Relaxed surfaces of Hf5TaC4 (C2/m)

Miller indices refer to the conventional cell with roughly a = 14.1 Å, b = 3.3 Å, c = 6.5 Å, beta = 103.9°. A slab's termination, or an adsorbate's site, needn't be the most stable one. Unless it was free, the lattice is the bulk crystal's, which may come from another functional.

A (100) slab (8 C, 10 Hf and 2 Ta atoms), relaxed in RPBE:
20
Lattice="3.2889 0 0 0 6.5673 0 0 0 26.4297" pbc="T T F"
C 0 6.424 7.461
Hf 1.644 1.391 7.599
Hf 1.644 4.884 7.587
C 1.644 1.452 9.786
Hf 0 3.147 9.762
C 1.644 4.823 9.765
Ta 0 6.423 9.823
Hf 1.644 1.423 12.026
Hf 1.644 4.856 12.047
C 0 6.431 12.069
Hf 0 3.154 14.404
C 1.644 4.714 14.361
Hf 0 6.289 14.383
C 0 3.126 16.644
Ta 1.644 4.722 16.606
Hf 1.644 1.431 16.668
C 0 6.322 16.665
Hf 0 3.186 18.831
Hf 0 6.261 18.843
C 1.644 4.721 18.968

A (100) slab with H added as an adsorbate (16 C, 1 H, 20 Hf and 4 Ta atoms), relaxed in RPBE with the first 20 atoms held:
41
Lattice="-6.5777 0 0 -3.2889 -6.5673 0 0 0 26.4297" pbc="T T F"
C -6.578 -0.143 6.211
C -3.289 -0.143 6.211
Hf -8.222 -5.176 6.349
Hf -4.933 -5.176 6.349
Hf -4.933 -1.684 6.337
Hf -1.644 -1.684 6.337
C -8.222 -5.115 8.536
C -4.933 -5.115 8.536
Hf -6.578 -3.42 8.512
Hf -3.289 -3.42 8.512
C -4.933 -1.745 8.515
C -1.644 -1.745 8.515
Ta -6.578 -0.145 8.573
Ta -3.289 -0.145 8.573
Hf -8.222 -5.144 10.776
Hf -4.933 -5.144 10.776
Hf -4.933 -1.711 10.797
Hf -1.644 -1.711 10.797
C -6.578 -0.136 10.819
C -3.289 -0.136 10.819
Hf -6.578 -3.412 13.149
C -4.933 -1.855 13.114
C -1.645 -1.855 13.114
Hf -6.578 -0.283 13.13
Hf -3.289 -0.281 13.125
Hf -3.289 -3.409 13.156
Hf -8.215 -5.14 15.399
Hf -4.94 -5.14 15.399
C -3.289 -3.457 15.401
C -6.578 -3.436 15.392
Ta -4.933 -1.845 15.366
Ta -1.645 -1.845 15.366
C -3.289 -0.254 15.412
C -6.578 -0.229 15.42
Hf -3.289 -3.454 17.631
Hf -6.578 -3.362 17.569
Hf -3.289 -0.326 17.582
Hf -6.578 -0.232 17.643
C -4.933 -1.847 17.726
C -1.644 -1.847 17.726
H -3.289 -5.121 18.89

A (100) slab with H added as an adsorbate (16 C, 1 H, 20 Hf and 4 Ta atoms), relaxed in RPBE with the first 20 atoms held:
41
Lattice="-6.5777 0 0 -3.2889 -6.5673 0 0 0 26.4297" pbc="T T F"
C -6.578 -0.143 6.211
C -3.289 -0.143 6.211
Hf -8.222 -5.176 6.349
Hf -4.933 -5.176 6.349
Hf -4.933 -1.684 6.337
Hf -1.644 -1.684 6.337
C -8.222 -5.115 8.536
C -4.933 -5.115 8.536
Hf -6.578 -3.42 8.512
Hf -3.289 -3.42 8.512
C -4.933 -1.745 8.515
C -1.644 -1.745 8.515
Ta -6.578 -0.145 8.573
Ta -3.289 -0.145 8.573
Hf -8.222 -5.144 10.776
Hf -4.933 -5.144 10.776
Hf -4.933 -1.711 10.797
Hf -1.644 -1.711 10.797
C -6.578 -0.136 10.819
C -3.289 -0.136 10.819
C -4.933 -1.856 13.109
C -1.644 -1.856 13.109
Hf -6.576 -0.281 13.131
Hf -3.291 -0.281 13.131
Hf -6.579 -3.415 13.155
Hf -3.287 -3.415 13.155
Ta -4.933 -1.846 15.349
Hf -8.222 -5.138 15.406
Hf -4.933 -5.137 15.357
C -6.576 -3.442 15.394
C -3.29 -3.442 15.394
Ta -1.644 -1.846 15.35
C -6.578 -0.246 15.415
C -3.288 -0.246 15.415
H -4.933 -5.117 17.504
Hf -6.593 -3.371 17.583
Hf -3.274 -3.371 17.583
Hf -6.562 -0.313 17.594
Hf -3.304 -0.313 17.594
C -4.933 -1.852 17.723
C -1.644 -1.836 17.722

A (100) slab with N added as an adsorbate (16 C, 20 Hf, 1 N and 4 Ta atoms), relaxed in RPBE with the first 20 atoms held:
41
Lattice="-6.5777 0 0 -3.2889 -6.5673 0 0 0 26.4297" pbc="T T F"
C -6.578 -0.143 6.211
C -3.289 -0.143 6.211
Hf -8.222 -5.176 6.349
Hf -4.933 -5.176 6.349
Hf -4.933 -1.684 6.337
Hf -1.644 -1.684 6.337
C -8.222 -5.115 8.536
C -4.933 -5.115 8.536
Hf -6.578 -3.42 8.512
Hf -3.289 -3.42 8.512
C -4.933 -1.745 8.515
C -1.644 -1.745 8.515
Ta -6.578 -0.145 8.573
Ta -3.289 -0.145 8.573
Hf -8.222 -5.144 10.776
Hf -4.933 -5.144 10.776
Hf -4.933 -1.711 10.797
Hf -1.644 -1.711 10.797
C -6.578 -0.136 10.819
C -3.289 -0.136 10.819
Hf -6.579 -3.409 13.149
Hf -3.287 -3.409 13.149
C -4.933 -1.856 13.116
C -1.644 -1.849 13.116
Hf -6.578 -0.279 13.125
Hf -3.289 -0.279 13.125
Hf -8.222 -5.138 15.433
Hf -4.933 -5.137 15.417
C -6.587 -3.448 15.403
C -3.279 -3.448 15.403
Ta -4.933 -1.837 15.355
Ta -1.644 -1.843 15.354
C -6.569 -0.231 15.421
C -3.298 -0.231 15.421
Hf -6.636 -3.402 17.587
Hf -3.23 -3.401 17.587
Hf -6.521 -0.277 17.599
Hf -3.345 -0.276 17.599
N -8.223 -5.122 17.698
C -4.933 -1.845 17.745
C -1.644 -1.838 17.752
